Relaxed structures from a DFT study of interstitial Mo at the Frank partial of interstitial type in Si (Fd-3m)

They can include metastable forms and reference structures, such as a clean host or a free molecule. Learned potentials proposed many of the starting structures, and made any amorphous part.

The defect in the dipole's cell (MoSi624, charge +2, net moment 1.2 μB), relaxed in r2SCAN:
625
Lattice="20.0514 -20.3168 -0.0005 20.2121 20.3168 -0.0013 0 0 15.3992" pbc="T T T"
Si 25.358 -12.401 0.018
Si 18.648 -9.758 0.018
Si 14.13 -9.142 0.006
Si 20.895 -9.017 0.035
Si 14.141 -6.756 0.042
Si 25.568 6.797 0.027
Si 18.801 9.018 0.032
Si 21.049 9.769 0.011
Si 14.334 12.396 0.015
Si 25.369 -10.059 0.051
Si 27.656 -9.54 0.091
Si 27.648 -7.16 0.099
Si 20.915 -6.668 0.07
Si 29.919 -6.605 0.102
Si 23.193 -5.994 0.084
Si 16.375 -5.891 0.063
Si 29.946 -4.22 0.112
Si 23.229 -3.623 0.117
Si 16.386 -3.514 0.111
Si 25.517 -2.944 0.124
Si 11.802 -2.809 0.117
Si 18.664 -2.737 0.115
Si 27.733 0.044 0.132
Si 21.045 2.749 0.11
Si 27.976 3.004 0.078
Si 23.324 3.532 0.094
Si 16.457 3.602 0.128
Si 23.337 5.914 0.053
Si 16.499 5.977 0.09
Si 9.778 6.553 0.124
Si 18.779 6.667 0.068
Si 12.046 7.13 0.109
Si 12.041 9.51 0.089
Si 14.324 10.05 0.051
Si 25.452 -0.529 0.202
Si 18.714 -0.366 0.176
Si 20.99 0.377 0.168
Si 14.17 2.891 0.158
Si 9.761 4.156 0.173
Si 14.179 0.472 0.271
Si 11.917 -0.295 0.422
Si 8.296 -1.338 1.471
Mo 29.252 1.228 1.517
Si 6.007 -1.135 1.599
Si 33.832 1.119 1.636
Si 35.825 -1.956 1.742
Si 33.703 -1.139 1.651
Si 5.953 1.127 1.662
Si 31.616 1.49 1.726
Si 3.843 1.956 1.744
Si 37.808 1.985 1.749
Si 22.076 18.349 1.736
Si 19.742 -19.146 1.761
Si 17.563 -15.99 1.848
Si 6.382 -4.761 1.841
Si 8.501 -3.632 1.84
Si 22.126 16.008 1.835
Si 19.926 19.158 1.756
Si 24.117 -16.06 1.874
Si 19.759 -15.201 1.862
Si 26.442 -13.255 1.943
Si 13.097 -13.162 1.881
Si 19.755 -12.87 1.902
Si 15.282 -12.21 1.898
Si 21.991 -12.146 1.92
Si 15.281 -9.855 1.93
Si 10.815 -9.552 1.897
Si 17.509 -9.009 1.947
Si 10.858 -7.177 1.891
Si 33.323 -4.728 1.893
Si 35.623 -4.258 1.869
Si 31.201 3.782 1.903
Si 6.364 4.736 1.901
Si 33.348 4.834 1.857
Si 28.852 7.255 1.899
Si 22.198 9.031 1.938
Si 28.889 9.628 1.898
Si 24.424 9.892 1.919
Si 17.705 12.151 1.915
Si 24.43 12.25 1.884
Si 19.939 12.881 1.894
Si 26.611 13.23 1.866
Si 13.25 13.257 1.938
Si 19.932 15.212 1.854
Si 28.741 -10.451 2.02
Si 22.01 -9.811 1.957
Si 24.287 -9.191 1.978
Si 31.004 -7.516 2.022
Si 24.306 -6.829 2.008
Si 17.523 -6.649 1.985
Si 26.59 -6.221 2.028
Si 12.982 -6.021 1.971
Si 19.785 -5.88 1.999
Si 12.97 -3.588 2.033
Si 19.817 -3.516 2.036
Si 22.107 -2.791 2.046
Si 15.232 -2.734 2.043
Si 24.492 2.752 2.015
Si 19.892 3.528 2.032
Si 26.741 3.66 1.994
Si 19.922 5.892 1.995
Si 26.731 6.097 1.966
Si 13.112 6.199 2.038
Si 22.184 6.668 1.975
Si 15.392 6.822 2.012
Si 8.697 7.487 2.035
Si 15.412 9.186 1.978
Si 17.687 9.815 1.954
Si 10.96 10.424 2.018
Si 26.62 -3.813 2.057
Si 28.934 -3.285 2.103
Si 22.139 -0.412 2.094
Si 17.576 0.422 2.11
Si 24.411 0.352 2.127
Si 17.602 2.797 2.055
Si 10.794 3.151 2.132
Si 13.075 3.794 2.074
Si 15.309 -0.34 2.167
Si 10.877 0.716 2.422
Si 28.992 -0.933 2.594
Si 8.823 -0.071 3.335
Si 5.027 -1.923 3.546
Si 30.918 0.132 3.53
Si 32.571 -1.568 3.61
Si 7.151 1.594 3.582
Si 34.692 1.959 3.613
Si 20.755 -18.341 3.691
Si 2.869 -1.158 3.652
Si 36.822 -1.144 3.672
Si 2.841 1.156 3.67
Si 36.835 1.171 3.681
Si 18.913 18.351 3.685
Si 20.831 -15.999 3.783
Si 23.049 -15.263 3.802
Si 16.48 -15.216 3.781
Si 16.44 -12.894 3.82
Si 23.079 -12.949 3.842
Si 18.652 -12.092 3.832
Si 11.963 -10.204 3.825
Si 9.708 -6.529 3.806
Si 5.178 -4.212 3.756
Si 9.727 -4.14 3.789
Si 32.254 -3.864 3.82
Si 7.444 3.879 3.822
Si 29.978 4.253 3.836
Si 34.523 4.25 3.777
Si 29.991 6.63 3.831
Si 32.138 7.753 3.813
Si 27.738 10.271 3.823
Si 21.051 12.11 3.822
Si 27.783 12.633 3.799
Si 23.262 12.921 3.805
Si 16.615 12.952 3.838
Si 23.222 15.243 3.766
Si 16.642 15.267 3.798
Si 18.858 16.008 3.775
Si 25.36 -12.397 3.868
Si 25.374 -10.054 3.902
Si 18.654 -9.752 3.869
Si 27.66 -9.531 3.941
Si 14.125 -9.149 3.859
Si 20.902 -9.008 3.885
Si 14.139 -6.76 3.893
Si 20.925 -6.657 3.92
Si 23.206 -5.974 3.935
Si 16.374 -5.892 3.914
Si 27.944 2.859 3.904
Si 23.332 3.531 3.94
Si 23.337 5.914 3.901
Si 16.5 5.977 3.939
Si 18.779 6.667 3.917
Si 25.565 6.806 3.888
Si 18.801 9.018 3.881
Si 25.581 9.197 3.851
Si 12.041 9.511 3.941
Si 21.049 9.769 3.86
Si 14.324 10.05 3.9
Si 14.335 12.396 3.864
Si 27.658 -7.149 3.954
Si 29.932 -6.599 3.972
Si 29.953 -4.214 4.026
Si 23.248 -3.598 3.967
Si 16.386 -3.514 3.96
Si 25.538 -2.895 3.989
Si 11.801 -2.809 3.968
Si 18.665 -2.736 3.965
Si 18.72 -0.365 4.024
Si 20.999 0.377 4.014
Si 21.05 2.749 3.957
Si 14.171 2.89 4.007
Si 16.458 3.602 3.977
Si 9.76 4.156 4.023
Si 9.778 6.553 3.975
Si 12.046 7.13 3.959
Si 25.545 -0.473 4.067
Si 14.178 0.471 4.119
Si 27.819 0.288 4.229
Si 11.916 -0.296 4.271
Si 8.291 -1.338 5.322
Si 6.002 -1.135 5.45
Si 5.948 1.128 5.514
Si 33.705 1.16 5.51
Si 31.425 1.396 5.464
Si 19.755 -19.148 5.62
Si 35.847 -1.949 5.611
Si 33.743 -1.102 5.557
Si 3.836 1.956 5.598
Si 37.825 1.984 5.617
Si 22.075 18.349 5.587
Si 19.924 19.158 5.609
Si 24.116 -16.061 5.725
Si 17.566 -15.99 5.702
Si 19.761 -15.2 5.713
Si 13.093 -13.184 5.733
Si 15.275 -12.218 5.748
Si 10.811 -9.557 5.748
Si 10.857 -7.18 5.741
Si 6.38 -4.759 5.692
Si 33.332 -4.732 5.747
Si 35.627 -4.251 5.721
Si 8.5 -3.632 5.691
Si 31.2 3.699 5.724
Si 33.323 4.807 5.71
Si 24.428 12.253 5.736
Si 19.939 12.881 5.744
Si 26.609 13.233 5.719
Si 19.933 15.212 5.705
Si 22.127 16.008 5.685
Si 26.443 -13.255 5.792
Si 19.759 -12.868 5.753
Si 21.993 -12.143 5.77
Si 15.279 -9.862 5.78
Si 22.013 -9.807 5.807
Si 24.289 -9.185 5.827
Si 17.508 -9.011 5.797
Si 17.523 -6.651 5.834
Si 12.98 -6.023 5.821
Si 19.785 -5.88 5.848
Si 26.747 3.6 5.85
Si 6.363 4.736 5.75
Si 19.922 5.892 5.844
Si 26.731 6.051 5.804
Si 22.184 6.667 5.824
Si 28.833 7.249 5.759
Si 22.197 9.03 5.788
Si 15.413 9.186 5.827
Si 28.883 9.623 5.751
Si 17.688 9.814 5.804
Si 24.421 9.896 5.772
Si 17.706 12.15 5.766
Si 13.255 13.255 5.79
Si 28.742 -10.449 5.869
Si 31.008 -7.518 5.881
Si 24.311 -6.821 5.857
Si 26.593 -6.206 5.878
Si 26.63 -3.796 5.907
Si 12.969 -3.589 5.882
Si 19.817 -3.517 5.884
Si 22.107 -2.789 5.895
Si 15.231 -2.734 5.892
Si 22.144 -0.413 5.941
Si 24.484 2.745 5.87
Si 17.603 2.797 5.903
Si 19.893 3.528 5.879
Si 13.076 3.792 5.923
Si 13.113 6.197 5.886
Si 15.393 6.822 5.861
Si 8.697 7.487 5.884
Si 10.962 10.423 5.871
Si 28.909 -3.154 5.955
Si 15.309 -0.34 6.015
Si 24.418 0.349 5.978
Si 17.576 0.422 5.955
Si 10.795 3.15 5.981
Si 28.847 -0.703 6.256
Si 10.879 0.715 6.27
Si 8.826 -0.07 7.182
Si 30.859 0.084 7.273
Si 5.021 -1.921 7.398
Si 7.154 1.594 7.429
Si 32.53 -1.583 7.468
Si 2.861 -1.158 7.507
Si 36.834 -1.142 7.54
Si 2.838 1.155 7.528
Si 36.814 1.172 7.53
Si 34.666 1.951 7.454
Si 18.92 18.351 7.545
Si 20.751 -18.343 7.554
Si 20.831 -16 7.635
Si 16.474 -15.22 7.632
Si 5.176 -4.21 7.608
Si 9.727 -4.141 7.638
Si 34.518 4.243 7.627
Si 27.782 12.631 7.649
Si 23.221 15.246 7.618
Si 16.643 15.268 7.65
Si 18.859 16.008 7.627
Si 23.049 -15.263 7.652
Si 16.437 -12.898 7.669
Si 23.079 -12.949 7.692
Si 25.36 -12.397 7.717
Si 18.649 -12.094 7.681
Si 11.958 -10.217 7.673
Si 25.374 -10.053 7.75
Si 18.652 -9.754 7.718
Si 14.12 -9.156 7.707
Si 20.901 -9.009 7.734
Si 14.136 -6.765 7.742
Si 9.707 -6.53 7.655
Si 32.252 -3.876 7.669
Si 7.444 3.88 7.671
Si 29.965 4.193 7.661
Si 29.989 6.583 7.666
Si 25.568 6.785 7.73
Si 32.126 7.736 7.657
Si 18.801 9.018 7.732
Si 25.583 9.182 7.695
Si 21.048 9.769 7.711
Si 27.736 10.268 7.674
Si 21.049 12.11 7.673
Si 14.338 12.395 7.716
Si 23.26 12.924 7.657
Si 16.617 12.953 7.689
Si 27.66 -9.53 7.789
Si 27.655 -7.147 7.799
Si 20.924 -6.658 7.769
Si 29.921 -6.571 7.808
Si 23.203 -5.974 7.784
Si 16.371 -5.896 7.762
Si 29.939 -4.17 7.844
Si 23.245 -3.598 7.817
Si 16.384 -3.517 7.809
Si 25.531 -2.89 7.838
Si 11.801 -2.809 7.817
Si 18.662 -2.738 7.812
Si 21.046 2.748 7.807
Si 27.907 2.832 7.797
Si 23.326 3.529 7.793
Si 16.459 3.602 7.827
Si 23.335 5.91 7.752
Si 16.5 5.977 7.789
Si 9.779 6.552 7.823
Si 18.779 6.666 7.767
Si 12.047 7.125 7.808
Si 12.044 9.503 7.788
Si 14.326 10.049 7.75
Si 25.525 -0.467 7.939
Si 18.715 -0.367 7.869
Si 20.992 0.376 7.857
Si 14.172 2.89 7.857
Si 9.76 4.155 7.872
Si 14.179 0.472 7.968
Si 11.917 -0.296 8.12
Si 27.782 0.31 8.087
Si 8.295 -1.337 9.169
Si 31.373 1.365 9.249
Si 6.007 -1.134 9.297
Si 33.66 1.153 9.345
Si 33.716 -1.11 9.404
Si 5.956 1.128 9.363
Si 3.847 1.956 9.446
Si 22.067 18.35 9.445
Si 19.73 -19.147 9.476
Si 6.38 -4.759 9.541
Si 8.501 -3.631 9.54
Si 35.825 -1.946 9.464
Si 37.792 1.98 9.475
Si 22.125 16.009 9.538
Si 19.915 19.158 9.474
Si 24.118 -16.06 9.574
Si 17.561 -15.994 9.551
Si 19.756 -15.203 9.563
Si 26.442 -13.256 9.641
Si 13.085 -13.193 9.578
Si 19.755 -12.872 9.602
Si 15.268 -12.223 9.595
Si 21.99 -12.146 9.619
Si 15.276 -9.866 9.628
Si 10.809 -9.562 9.595
Si 17.503 -9.015 9.645
Si 10.857 -7.184 9.588
Si 33.329 -4.737 9.597
Si 35.624 -4.25 9.571
Si 31.192 3.67 9.557
Si 6.364 4.736 9.599
Si 33.31 4.798 9.555
Si 28.838 7.229 9.596
Si 22.197 9.029 9.638
Si 28.887 9.609 9.594
Si 24.423 9.89 9.616
Si 17.704 12.152 9.618
Si 24.43 12.248 9.582
Si 19.938 12.882 9.596
Si 26.608 13.234 9.567
Si 13.253 13.251 9.639
Si 19.931 15.214 9.557
Si 28.741 -10.453 9.716
Si 22.009 -9.811 9.656
Si 24.285 -9.19 9.676
Si 31.006 -7.524 9.708
Si 24.305 -6.827 9.705
Si 17.519 -6.654 9.683
Si 26.586 -6.216 9.725
Si 12.98 -6.025 9.669
Si 19.78 -5.884 9.696
Si 26.622 -3.808 9.748
Si 12.969 -3.591 9.731
Si 19.81 -3.521 9.733
Si 22.096 -2.793 9.743
Si 15.23 -2.735 9.741
Si 24.472 2.745 9.727
Si 19.893 3.527 9.731
Si 26.73 3.611 9.71
Si 19.922 5.891 9.694
Si 26.724 6.053 9.662
Si 13.114 6.197 9.737
Si 22.184 6.666 9.675
Si 15.393 6.823 9.712
Si 8.697 7.485 9.732
Si 15.412 9.187 9.678
Si 17.687 9.815 9.655
Si 10.961 10.418 9.71
Si 28.902 -3.169 9.794
Si 22.115 -0.416 9.791
Si 24.374 0.348 9.825
Si 17.575 0.421 9.804
Si 17.603 2.797 9.753
Si 10.795 3.151 9.83
Si 13.077 3.792 9.773
Si 15.308 -0.341 9.864
Si 28.827 -0.72 10.062
Si 10.88 0.715 10.12
Si 8.827 -0.071 11.033
Si 30.82 0.097 11.11
Si 5.03 -1.923 11.246
Si 32.492 -1.577 11.317
Si 7.157 1.594 11.281
Si 34.594 1.938 11.312
Si 20.761 -18.342 11.392
Si 2.873 -1.158 11.353
Si 36.794 -1.144 11.405
Si 2.846 1.155 11.371
Si 36.76 1.171 11.386
Si 18.89 18.355 11.404
Si 20.831 -16 11.483
Si 23.048 -15.265 11.502
Si 16.466 -15.226 11.479
Si 23.076 -12.952 11.541
Si 16.431 -12.903 11.515
Si 18.644 -12.099 11.529
Si 11.958 -10.217 11.52
Si 9.708 -6.529 11.502
Si 5.178 -4.212 11.457
Si 9.728 -4.141 11.487
Si 32.245 -3.877 11.515
Si 7.445 3.88 11.521
Si 29.969 4.183 11.499
Si 34.507 4.236 11.471
Si 29.993 6.576 11.509
Si 32.126 7.737 11.502
Si 25.582 9.19 11.545
Si 27.738 10.267 11.516
Si 21.051 12.109 11.522
Si 27.784 12.63 11.494
Si 23.262 12.92 11.504
Si 16.612 12.956 11.54
Si 23.223 15.243 11.465
Si 16.637 15.272 11.501
Si 18.853 16.01 11.478
Si 25.358 -12.402 11.566
Si 25.368 -10.061 11.598
Si 18.648 -9.759 11.566
Si 27.655 -9.542 11.637
Si 14.12 -9.156 11.555
Si 20.895 -9.015 11.583
Si 27.648 -7.163 11.643
Si 14.136 -6.765 11.591
Si 20.916 -6.665 11.617
Si 29.921 -6.615 11.639
Si 23.194 -5.985 11.632
Si 16.37 -5.896 11.612
Si 27.906 2.819 11.638
Si 23.325 3.53 11.649
Si 23.335 5.912 11.605
Si 16.5 5.977 11.639
Si 18.779 6.666 11.617
Si 25.565 6.798 11.579
Si 18.801 9.017 11.581
Si 12.041 9.509 11.636
Si 21.049 9.768 11.56
Si 14.324 10.051 11.602
Si 14.333 12.397 11.569
Si 29.942 -4.238 11.65
Si 23.231 -3.61 11.663
Si 16.383 -3.517 11.659
Si 25.515 -2.913 11.677
Si 11.802 -2.809 11.666
Si 18.661 -2.74 11.663
Si 18.707 -0.368 11.722
Si 20.979 0.376 11.71
Si 21.044 2.748 11.661
Si 14.171 2.89 11.707
Si 16.458 3.601 11.677
Si 9.761 4.156 11.722
Si 9.778 6.553 11.673
Si 12.046 7.129 11.657
Si 25.484 -0.491 11.765
Si 14.18 0.471 11.819
Si 27.725 0.276 11.865
Si 11.918 -0.296 11.97
Si 8.297 -1.338 13.02
Si 6.009 -1.135 13.148
Si 5.955 1.128 13.212
Si 33.572 1.155 13.212
Si 31.265 1.347 13.163
Si 19.746 -19.148 13.31
Si 35.762 -1.933 13.33
Si 33.631 -1.105 13.283
Si 3.845 1.957 13.295
Si 37.812 1.982 13.294
Si 22.079 18.347 13.286
Si 19.93 19.158 13.308
Si 24.118 -16.06 13.424
Si 17.561 -15.994 13.396
Si 19.756 -15.204 13.412
Si 13.087 -13.187 13.423
Si 15.27 -12.221 13.442
Si 10.811 -9.556 13.442
Si 10.857 -7.18 13.437
Si 6.382 -4.761 13.391
Si 33.322 -4.727 13.448
Si 35.615 -4.244 13.421
Si 8.502 -3.633 13.389
Si 31.19 3.674 13.407
Si 6.364 4.736 13.45
Si 33.308 4.803 13.398
Si 28.846 7.239 13.438
Si 28.887 9.616 13.438
Si 24.43 12.251 13.433
Si 19.939 12.881 13.444
Si 26.611 13.231 13.415
Si 19.932 15.212 13.404
Si 22.127 16.006 13.385
Si 26.442 -13.256 13.492
Si 19.751 -12.874 13.45
Si 21.986 -12.152 13.469
Si 15.277 -9.864 13.477
Si 22.001 -9.82 13.506
Si 24.276 -9.206 13.525
Si 17.504 -9.015 13.495
Si 17.519 -6.654 13.533
Si 12.981 -6.023 13.519
Si 19.78 -5.885 13.547
Si 26.743 3.622 13.542
Si 19.921 5.892 13.545
Si 26.728 6.062 13.503
Si 22.183 6.669 13.525
Si 22.197 9.031 13.488
Si 15.412 9.186 13.528
Si 17.687 9.814 13.503
Si 24.423 9.893 13.467
Si 17.705 12.15 13.465
Si 13.247 13.259 13.492
Si 28.74 -10.453 13.567
Si 31.002 -7.522 13.563
Si 24.288 -6.848 13.553
Si 26.567 -6.252 13.572
Si 26.591 -3.858 13.585
Si 12.969 -3.589 13.581
Si 19.81 -3.522 13.584
Si 28.88 -3.306 13.581
Si 22.098 -2.798 13.594
Si 15.231 -2.734 13.592
Si 22.108 -0.419 13.641
Si 24.482 2.742 13.581
Si 17.601 2.797 13.605
Si 19.89 3.528 13.582
Si 13.076 3.794 13.623
Si 13.113 6.199 13.587
Si 15.392 6.822 13.561
Si 8.697 7.485 13.583
Si 10.96 10.42 13.564
Si 28.782 -0.922 13.707
Si 15.308 -0.34 13.717
Si 24.367 0.341 13.659
Si 17.574 0.421 13.659
Si 10.795 3.151 13.681
Si 10.88 0.716 13.97
Si 8.827 -0.071 14.883
Si 30.533 0.07 15.008
Si 5.029 -1.923 15.095
Si 7.156 1.594 15.131
Si 34.659 1.963 15.09
Si 20.756 -18.342 15.239
Si 32.362 -1.52 15.19
Si 2.872 -1.158 15.201
Si 36.827 -1.143 15.223
Si 2.842 1.155 15.22
Si 36.809 1.173 15.207
Si 18.915 18.351 15.235
Si 20.83 -16 15.331
Si 16.473 -15.22 15.328
Si 5.178 -4.212 15.306
Si 9.728 -4.141 15.338
Si 30.017 4.297 15.347
Si 34.513 4.25 15.313
Si 27.785 12.628 15.345
Si 23.223 15.243 15.315
Si 16.638 15.268 15.343
Si 18.855 16.008 15.324
Si 23.048 -15.264 15.352
Si 23.076 -12.951 15.392
Si 16.434 -12.898 15.365
Si 18.646 -12.097 15.379
Si 11.969 -10.189 15.37
Si 9.709 -6.531 15.353
Si 32.244 -3.848 15.367
Si 7.445 3.88 15.371
Si 30.025 6.657 15.36
Si 32.154 7.775 15.352
Si 25.584 9.191 15.395
Si 27.741 10.264 15.366
Si 21.051 12.11 15.372
Si 23.262 12.922 15.355
Si 16.614 12.953 15.386
